Relaxed structures from a DFT study of a free-standing (101) film of 6 cation layers cut from rutile (P42/mnm) SnO2; in-plane lattice relaxed, with areas as cut, bare

They can include metastable forms, forms that only their symmetry keeps from distorting, and reference structures, such as a clean host or a free molecule. Many lattices were held, and may come from another functional. Learned potentials proposed many of the starting structures, and made any amorphous part.

A film (24 O and 12 Sn atoms), relaxed in r2SCAN+rVV10 with the lattice free:
36
Lattice="4.6703 -0.0001 0 -0.0001 5.6768 0 0 0 29.1" pbc="T T F"
O 3.862 1.482 6.994
O 3.203 4.32 6.994
Sn 2.539 0.274 7.878
Sn 4.525 3.112 7.878
O 1.484 1.981 8.59
O 0.91 4.819 8.59
O 3.253 0.443 9.772
O 3.812 3.281 9.772
Sn 2.328 2.117 10.516
Sn 0.066 4.956 10.516
O 0.918 0.938 11.345
O 1.476 3.776 11.345
O 3.244 2.212 12.387
O 3.821 5.05 12.387
Sn 0.015 1.038 13.212
Sn 2.379 3.876 13.212
O 0.923 2.699 14.02
O 1.471 5.537 14.021
O 3.806 1.157 15.079
O 3.259 3.995 15.079
Sn 0.044 2.817 15.888
Sn 2.351 5.656 15.888
O 1.486 1.643 16.713
O 0.909 4.482 16.713
O 3.253 0.078 17.754
O 3.812 2.917 17.754
Sn 2.402 1.738 18.583
Sn 4.664 4.576 18.584
O 0.918 0.573 19.327
O 1.477 3.412 19.327
O 3.246 1.874 20.51
O 3.82 4.712 20.51
Sn 0.205 0.743 21.222
Sn 2.191 3.581 21.221
O 0.869 2.373 22.106
O 1.528 5.211 22.106
